Relaxed surfaces of Zr3Sc2N6 (C2/m)

Miller indices refer to the conventional cell with roughly a = 5.5 Å, b = 9.7 Å, c = 5.5 Å, beta = 108.8°. A slab's termination, or an adsorbate's site, needn't be the most stable one. Unless it was free, the lattice is the bulk crystal's, which may come from another functional.

A (10-1) slab (30 N, 10 Sc and 15 Zr atoms), relaxed in r2SCAN:
55
Lattice="6.3705 0 0 0 9.5359 0 0 0 24.6513" pbc="T T F"
N 4.922 0 7.415
N 1.747 3.054 7.737
Zr 3.085 4.768 7.688
N 1.747 6.482 7.737
N 1.614 0 7.848
Sc 3.218 1.532 7.814
Zr 6.337 1.654 7.765
Zr 6.337 7.882 7.765
Sc 3.218 8.004 7.814
N 4.703 3.018 7.873
N 4.703 6.518 7.873
N 3.163 4.768 9.727
N 0.052 1.695 9.884
N 0.052 7.84 9.884
Zr 1.587 0 10.001
Zr 4.758 3.143 9.991
Sc 1.564 3.242 9.955
Sc 1.564 6.294 9.955
Zr 4.758 6.392 9.991
N 3.07 1.693 10.081
N 3.07 7.843 10.081
N 6.297 4.768 10.202
N 1.555 0 12.119
Sc 6.313 1.524 12.326
Zr 3.128 1.661 12.326
N 4.812 3.046 12.256
Zr 6.313 4.768 12.326
N 4.812 6.489 12.256
Zr 3.128 7.874 12.326
Sc 6.313 8.012 12.326
N 1.443 3.046 12.395
N 1.443 6.489 12.395
N 4.701 0 12.532
N 6.329 4.768 14.449
Zr 4.668 0 14.65
N 3.185 1.693 14.57
N 3.185 7.843 14.57
Zr 1.498 3.143 14.66
Sc 4.691 3.242 14.696
Sc 4.691 6.294 14.696
Zr 1.498 6.392 14.66
N 6.204 1.695 14.768
N 6.204 7.84 14.768
N 3.092 4.768 14.924
N 4.641 0 16.803
Sc 3.037 1.532 16.838
N 1.552 3.018 16.778
N 1.552 6.518 16.778
Sc 3.037 8.004 16.838
Zr 6.288 1.654 16.886
N 4.509 3.054 16.915
N 4.509 6.482 16.915
Zr 6.288 7.882 16.886
Zr 3.17 4.768 16.963
N 1.333 0 17.236

A (021) slab (18 N, 6 Sc and 9 Zr atoms), relaxed in r2SCAN:
33
Lattice="5.6568 0 0 -0.8236 7.0696 0 0 0 24.8291" pbc="T T F"
N 2.483 1.534 7.67
Sc 1.638 3.348 7.901
N 0.813 5.367 8.176
Zr 0.966 0.397 8.422
N -0.138 2.463 8.517
Zr 4.825 4.497 9.105
Zr 3.742 1.531 9.286
N 3.885 6.561 9.278
N 2.942 3.616 9.653
Sc 1.99 5.577 9.965
N 1.828 0.415 10.3
N -0.209 4.701 11.056
Sc 4.674 6.733 11.292
N 4.401 1.558 11.61
Zr 3.62 3.639 11.895
N 2.628 5.624 12.023
Zr 2.65 0.65 12.415
N 1.847 2.746 12.806
Zr 0.855 4.731 12.934
N 0.074 6.812 13.219
Sc 5.458 1.637 13.538
N 4.685 3.669 13.773
N 3.471 0.886 14.529
Sc 2.486 2.793 14.864
N 1.533 4.754 15.176
Zr 0.733 6.839 15.543
N 0.591 1.809 15.551
Zr -0.35 3.873 15.724
N 4.614 5.907 16.313
Zr 4.334 0.903 16.407
N 3.662 3.003 16.653
Sc 2.838 5.022 16.928
N 1.993 6.836 17.159
